Relaxed surfaces of Cu2AsAgS4 (I-4)

Miller indices refer to the conventional cell with roughly a = 5.4 Å, c = 10.8 Å. A slab's termination, or an adsorbate's site, needn't be the most stable one. Unless it was free, the lattice is the bulk crystal's, which may come from another functional.

A (102) slab (6 Ag, 6 As, 12 Cu and 24 S atoms), relaxed in r2SCAN with the first 16 atoms held:
48
Lattice="5.3532 0 0 0 15.2841 0 0 0 24.2184" pbc="T T F"
S 3.947 3.953 11.02
S 4.143 0.219 11.19
Cu 2.677 2.017 11.176
Cu 2.677 5.838 11.176
As 2.677 9.659 11.176
S 4.083 11.415 11.204
Ag 2.677 13.48 11.176
S 3.886 7.766 11.288
S 1.27 9.72 12.931
As 0 0.142 13.086
S 1.407 1.898 13.114
Ag 0 3.963 13.086
S 1.467 5.986 13.101
Cu 0 7.784 13.086
Cu 0 11.605 13.086
S 1.21 13.533 13.198
S 3.42 7.714 7.01
As 2.553 13.32 7.225
S 4.036 14.989 7.302
S 4.271 3.994 7.413
S 3.986 11.594 7.489
Ag 3.068 1.854 7.803
Cu 3.021 9.652 7.781
Cu 3.023 5.803 7.909
Ag 5.007 7.763 8.902
S 1.289 13.46 9.179
Cu 5.278 15.273 9.174
As 0.039 3.893 9.286
S 1.312 5.779 9.333
S 1.374 9.71 9.298
Cu 0.014 11.591 9.29
S 1.182 1.948 9.385
S 3.923 0.2 14.907
S 4.014 7.782 14.928
S 4.084 11.695 14.936
As 2.73 5.935 14.972
Cu 2.686 13.498 14.993
S 3.869 3.976 15.135
Cu 2.511 2.034 15.156
Ag 2.484 9.789 15.239
Cu 0.37 4.108 16.313
Cu 0.337 7.968 16.336
Ag 0.502 0.084 16.535
S 1.432 6.055 16.741
S 1.459 13.197 16.911
S 1.279 2.276 16.976
As 5.123 11.734 17.014
S 1.003 9.846 17.194

A (100) slab (4 Ag, 4 As, 8 Cu and 16 S atoms), relaxed in r2SCAN:
32
Lattice="5.3532 0 0 0 10.9077 0 0 0 24.9698" pbc="T T F"
S 1.975 3.439 7.221
S 3.503 1.963 7.308
As 2.3 0.114 8.359
Cu 0.049 2.664 8.378
Cu 2.376 4.827 8.859
Ag 5.284 8.267 9.159
S 4.338 4.192 9.727
S 1.154 1.305 9.826
S 1.515 6.638 9.823
S 3.763 9.941 9.777
Cu 2.698 8.284 10.983
Ag 2.754 2.783 11.065
As 0.059 5.461 11.198
Cu 5.239 0.051 11.251
S 3.971 6.825 12.264
S 1.406 9.624 12.367
S 1.27 4.17 12.603
S 4.059 1.371 12.706
Cu 2.791 5.504 13.718
As 2.618 0.007 13.772
Ag 5.276 8.237 13.905
Cu 5.332 2.83 13.987
S 1.162 1.184 15.147
S 1.523 6.759 15.144
S 4.267 4.487 15.193
S 3.692 9.646 15.243
Ag 2.746 2.813 15.811
Cu 0.301 10.281 16.11
As 0.377 5.568 16.611
Cu 2.627 8.117 16.592
S 4.527 7.417 17.662
S 0.701 8.893 17.749

A (102) slab (12 Ag, 12 As, 24 Cu and 48 S atoms), relaxed in r2SCAN with the first 46 atoms held:
96
Lattice="10.7064 0 0 0 15.2841 0 0 0 25.8611" pbc="T T F"
S 3.947 3.953 11.02
S 9.3 3.953 11.02
S 4.143 0.219 11.19
S 9.497 0.219 11.19
Cu 2.677 2.017 11.176
Cu 8.03 2.017 11.176
Cu 2.677 5.838 11.176
Cu 8.03 5.838 11.176
As 2.677 9.659 11.176
As 8.03 9.659 11.176
S 4.083 11.415 11.204
S 9.436 11.415 11.204
Ag 2.677 13.48 11.176
Ag 8.03 13.48 11.176
S 3.886 7.766 11.288
S 9.24 7.766 11.288
S 1.27 9.72 12.931
S 6.623 9.72 12.931
As 0 0.142 13.086
As 5.353 0.142 13.086
S 1.407 1.898 13.114
S 6.76 1.898 13.114
Ag 0 3.963 13.086
Ag 5.353 3.963 13.086
S 1.467 5.986 13.101
S 6.82 5.986 13.101
Cu 0 7.784 13.086
Cu 5.353 7.784 13.086
Cu 0 11.605 13.086
Cu 5.353 11.605 13.086
S 1.21 13.533 13.198
S 6.563 13.533 13.198
S 3.947 0.203 14.841
S 9.3 0.203 14.841
Cu 2.677 2.088 14.996
Cu 8.03 2.088 14.996
As 2.677 5.909 14.996
As 8.03 5.909 14.996
S 4.083 7.665 15.024
S 9.436 7.665 15.024
Ag 2.677 9.731 14.996
Ag 8.03 9.731 14.996
S 4.143 11.754 15.011
S 9.497 11.754 15.011
Cu 2.677 13.552 14.996
Cu 8.03 13.552 14.996
S 8.74 7.756 6.856
As 2.606 13.553 7.135
S 4.115 11.818 7.217
As 7.909 13.347 7.216
S 4.462 4.061 7.304
S 9.406 14.997 7.298
S 4.037 15.24 7.327
S 9.687 3.951 7.363
S 9.367 11.635 7.445
Cu 8.506 5.809 7.714
Cu 8.413 9.687 7.698
Ag 8.423 1.853 7.763
Ag 2.981 2.116 7.781
Cu 2.729 10.514 8.097
Cu 2.782 5.018 8.189
Ag 10.223 7.752 8.825
S 1.354 13.474 9.12
Cu 5.3 0.021 9.195
S 6.843 5.706 9.219
S 6.791 9.879 9.246
Cu 0.042 11.598 9.238
Cu 5.249 11.681 9.219
S 6.644 13.493 9.171
Cu 10.644 15.234 9.191
As -0.001 3.863 9.299
As 5.465 3.895 9.297
S 1.305 9.597 9.336
S 1.168 1.933 9.387
S 6.57 1.954 9.373
S 1.205 5.793 9.394
Ag 5.629 7.763 9.611
S 3.907 3.998 15.135
S 9.269 3.995 15.141
Cu 0.403 4.043 16.34
Cu 5.742 4.087 16.333
Cu 0.399 7.923 16.436
Cu 5.75 7.947 16.435
Ag 0.473 0.052 16.506
Ag 5.843 0.095 16.506
S 6.73 2.256 16.835
S 1.444 5.984 16.812
S 6.795 6.01 16.807
S 1.403 2.221 16.853
S 6.818 13.244 16.916
S 6.543 9.854 17.031
As 0.004 11.672 17.003
As 5.227 11.678 17.031
S 1.586 13.256 16.985
S 1.242 9.797 17.075
S 9.466 11.878 18.619

A (110) slab (3 Ag, 3 As, 6 Cu and 12 S atoms), relaxed in r2SCAN with the first 8 atoms held:
24
Lattice="6.6387 0 0 -2.3221 6.2194 0 0 0 24.0451" pbc="T T F"
Ag 3.319 0 11.028
S 5.672 0.84 10.985
Cu -1.161 3.11 11.028
S 1.033 3.721 11.071
S 4.259 3.904 12.781
Cu 0 0 12.921
As 2.158 3.11 12.921
S 2.149 0.864 13.06
S 1.537 3.793 6.907
S 5.337 0.739 7.463
Ag -0.603 3.302 7.77
Cu 1.085 5.685 7.817
S 2.058 0.816 8.95
Cu 2.068 3.208 9.005
As 6.576 0.027 9.118
S 4.255 3.979 9.274
S 1.137 3.973 14.748
S 5.545 0.657 14.776
Cu 3.345 0.045 14.882
Ag 5.355 3.148 15.028
Cu 2.536 2.975 16.257
S 2.121 0.793 16.637
As 6.539 0.213 16.81
S 4.279 4.173 16.991

A (112) slab (4 Ag, 4 As, 8 Cu and 16 S atoms), relaxed in r2SCAN with the first 16 atoms held:
32
Lattice="6.6387 0 0 0 7.5706 0 0 0 24.5932" pbc="T T F"
Cu 2.322 0 10.31
Ag 5.642 1.893 10.31
As 2.322 3.785 10.31
Cu 5.642 5.678 10.31
S 3.447 5.635 10.921
S 3.288 1.935 11.15
S 0.222 3.925 11.104
S 0.173 7.431 11.174
As 0.164 0 13.419
Cu 3.483 1.893 13.419
Cu 0.164 3.785 13.419
Ag 3.483 5.678 13.419
S 1.289 1.85 14.031
S 4.702 0.139 14.213
S 4.653 3.646 14.284
S 1.13 5.721 14.259
As 4.467 7.495 6.893
Ag 1.121 5.748 7.631
S 5.616 1.779 7.695
Cu 1.131 1.748 7.766
Cu 4.485 3.669 7.783
S 2.522 0.082 8.018
S 2.281 3.62 8.044
S 5.403 5.701 7.982
As 4.633 3.794 16.542
Cu 1.335 5.707 16.584
Cu 4.588 7.543 16.573
Ag 1.27 1.825 16.677
S 5.743 5.613 17.23
S 2.536 3.907 17.265
S 2.519 7.414 17.282
S 5.514 1.972 17.41
